Relaxed surfaces of Ba3Bi6CaMg5 (Cm)

Miller indices refer to the conventional cell with roughly a = 25.9 Å, b = 4.9 Å, c = 8.3 Å, beta = 90.2°. A slab's termination, or an adsorbate's site, needn't be the most stable one. Unless it was free, the lattice is the bulk crystal's, which may come from another functional.

A (31-1) slab (9 Ba, 18 Bi, 3 Ca and 15 Mg atoms), relaxed in r2SCAN with the first 15 atoms held:
45
Lattice="9.6896 0 0 -3.7808 14.3876 0 0 0 25.6832" pbc="T T F"
Mg 1.407 2.886 11.749
Mg 0.161 7.775 11.712
Mg -1.066 12.536 11.751
Bi -0.727 4.929 12.533
Bi 0.649 0.141 12.606
Bi -1.891 9.773 12.573
Ba 5.912 6.73 12.83
Ba 4.638 11.508 12.83
Ba 7.177 1.834 12.883
Bi 2.733 8.525 13.045
Bi 1.478 13.202 13.107
Bi 4.03 3.499 13.183
Ca 1.939 5.635 13.949
Mg 0.67 10.48 13.919
Mg 3.201 0.797 13.971
Mg 3.927 0.978 8.472
Mg 2.618 5.876 8.493
Mg 1.396 10.634 8.527
Bi 1.819 3.037 8.732
Bi 0.586 7.878 8.752
Bi -0.643 12.635 8.782
Ba 8.425 4.79 9.042
Ba 7.143 9.626 9.072
Ba 5.911 14.347 9.087
Bi 6.625 1.618 9.183
Bi 5.286 6.65 9.189
Bi 4.034 11.34 9.243
Ca 4.58 3.759 10.162
Mg 3.297 8.615 10.153
Mg 2.048 13.344 10.187
Mg 0.078 0.008 15.513
Mg -1.21 4.829 15.533
Mg -2.418 9.574 15.48
Bi 7.767 2.041 16.441
Bi 6.391 6.823 16.369
Bi 5.251 11.627 16.413
Ba 3.377 8.625 16.553
Ba 2.123 13.375 16.582
Ba 4.633 3.74 16.669
Bi 2.753 0.697 16.934
Bi 0.217 10.323 16.888
Bi 1.448 5.479 17.101
Mg -1.788 12.338 17.104
Mg 0.728 2.729 17.161
Ca -0.731 7.517 17.863

A (010) slab (15 Ba, 30 Bi, 5 Ca and 25 Mg atoms), relaxed in r2SCAN:
75
Lattice="8.3319 0 0 0.0165 25.787 0 0 0 25.6931" pbc="T T F"
Ca 5.168 2.893 7.647
Bi 6.089 14.286 7.641
Bi 2.066 2.826 7.833
Bi 2.253 11.356 7.817
Bi 6.09 23.002 7.828
Bi 6.012 5.887 7.859
Bi 2.282 20.028 7.855
Ba 8.29 8.603 8.003
Ba 0.025 17.221 7.962
Ba 0.131 25.666 8.043
Mg 3.234 14.033 8.212
Mg 5.077 11.678 8.278
Mg 5.108 20.338 8.317
Mg 3.289 22.69 8.381
Mg 3.255 5.412 8.475
Bi 6.146 1.35 10.223
Ba 0.009 12.841 10.246
Mg 3.082 1.533 10.286
Ba 8.256 4.353 10.293
Mg 3.095 10.091 10.341
Ca 5.239 15.721 10.307
Ba 0.034 21.531 10.314
Mg 5.285 24.323 10.347
Bi 2.136 7.23 10.411
Mg 5.186 7.193 10.35
Bi 6.128 10.003 10.395
Bi 2.1 15.788 10.354
Mg 3.112 18.713 10.351
Bi 6.205 18.698 10.403
Bi 2.245 24.416 10.454
Ba 8.309 0.007 12.847
Bi 2.087 2.887 12.847
Ca 5.19 2.852 12.847
Mg 3.087 5.755 12.847
Bi 6.062 5.868 12.847
Ba 8.302 8.637 12.847
Mg 5.172 11.45 12.847
Bi 2.206 11.453 12.847
Mg 3.133 14.248 12.847
Bi 6.167 14.2 12.847
Ba 0.059 17.225 12.847
Bi 2.255 20.078 12.847
Mg 5.217 20.145 12.847
Mg 3.211 22.903 12.847
Bi 6.155 22.95 12.847
Bi 2.245 24.416 15.239
Bi 2.136 7.23 15.282
Mg 5.186 7.193 15.343
Bi 6.128 10.003 15.298
Bi 2.1 15.788 15.34
Mg 3.112 18.713 15.342
Bi 6.205 18.698 15.29
Mg 5.285 24.323 15.346
Mg 3.082 1.533 15.407
Ba 8.256 4.353 15.4
Mg 3.095 10.091 15.352
Ba 0.009 12.841 15.447
Ca 5.239 15.721 15.387
Ba 0.034 21.531 15.379
Bi 6.146 1.35 15.47
Mg 3.255 5.412 17.219
Mg 3.289 22.69 17.312
Mg 5.077 11.678 17.415
Mg 5.108 20.338 17.376
Mg 3.234 14.033 17.481
Ba 8.29 8.603 17.69
Ba 0.025 17.221 17.731
Ba 0.131 25.666 17.65
Bi 6.012 5.887 17.834
Bi 2.282 20.028 17.838
Bi 2.066 2.826 17.86
Bi 2.253 11.356 17.876
Bi 6.09 23.002 17.865
Ca 5.168 2.893 18.046
Bi 6.089 14.286 18.052

A (401) slab (9 Ba, 18 Bi, 3 Ca and 15 Mg atoms), relaxed in r2SCAN with the first 15 atoms held:
45
Lattice="4.9466 0 0 2.4733 21.063 0 0 0 30.1185" pbc="T T F"
Bi 4.947 9.365 13.024
Mg 2.473 16.129 13
Ba 2.473 11.93 13.291
Bi 4.947 14.53 13.54
Ca 2.473 7.639 13.679
Mg 2.473 4.222 14.715
Bi 2.473 18.471 14.807
Ba 2.473 0.007 15.055
Bi 4.947 2.634 15.267
Mg 4.947 16.887 15.343
Mg 4.947 13.488 16.326
Bi 2.473 6.539 16.61
Ba 4.947 9.227 16.777
Bi 2.473 11.779 16.879
Mg 4.947 4.968 17.118
Bi 4.947 2.783 7.995
Ba 2.473 5.242 8.212
Ca 2.473 1.048 8.344
Bi 4.947 7.91 8.423
Mg 2.473 9.357 8.494
Bi 2.473 11.951 9.632
Ba 4.947 14.399 9.972
Bi 2.473 17.021 10.135
Mg 4.947 10.374 10.293
Mg 4.947 18.406 10.329
Mg 4.947 6.904 11.217
Bi 4.947 21.017 11.414
Ba 4.947 2.678 11.564
Bi 2.473 5.198 11.808
Mg 2.473 19.491 12.067
Mg 4.947 1.641 18.047
Bi 4.947 15.923 18.122
Ba 2.473 18.457 18.387
Bi 2.473 0.065 18.682
Ca 2.473 14.196 18.848
Mg 2.473 10.738 19.744
Mg 2.473 2.603 19.964
Bi 4.947 4.033 19.986
Ba 2.473 6.65 20.135
Bi 4.947 9.158 20.372
Mg 4.947 19.612 21.256
Mg 4.947 11.657 21.709
Bi 2.473 13.09 21.835
Ba 4.947 15.844 21.906
Bi 2.473 18.334 21.978

A (11-1) slab (9 Ba, 18 Bi, 3 Ca and 15 Mg atoms), relaxed in r2SCAN with the first 19 atoms held:
45
Lattice="9.6896 0 0 -1.2555 13.0684 0 0 0 28.5006" pbc="T T F"
Mg 1.407 1.969 12.097
Bi -0.606 12.162 12.116
Mg 3.195 7.906 12.191
Bi 4.003 10.747 12.208
Ba 7.177 0.632 12.874
Bi 8.963 3.695 13.442
Mg 0.161 6.657 13.487
Bi 4.03 2.137 13.647
Mg 1.945 12.391 13.613
Ba 5.912 5.331 14.252
Bi 7.798 8.317 14.893
Mg -1.066 11.199 14.914
Ca 1.939 3.957 15.003
Bi 2.733 6.985 14.981
Ba 4.638 9.901 15.645
Mg 8.572 2.663 16.293
Bi 6.558 12.855 16.312
Mg 0.67 8.6 16.388
Bi 1.478 11.44 16.404
Bi 1.91 11.475 7.871
Mg 3.863 1.153 8.244
Ba 0.208 0.091 8.737
Bi 6.66 1.471 9.214
Bi 1.828 3.068 9.259
Mg 4.076 12.013 9.631
Mg 2.6 5.819 9.84
Ba 8.421 4.628 10.059
Mg 1.422 10.512 10.593
Bi 0.58 7.643 10.698
Ca 4.598 3.238 10.797
Bi 5.267 6.311 10.765
Ba 7.182 9.147 11.559
Ba 4.603 1.383 17.005
Bi 6.424 4.342 17.638
Mg 7.28 7.229 17.626
Mg 0.715 0.018 17.944
Bi 1.47 2.85 17.927
Ba 3.386 5.963 18.363
Mg 6.491 11.535 18.851
Bi 0.214 7.435 19.144
Bi 5.239 8.922 19.13
Ca 8.969 4.47 19.333
Ba 1.91 10.376 19.728
Mg 7.957 9.292 20.145
Bi -1.055 12.036 20.638
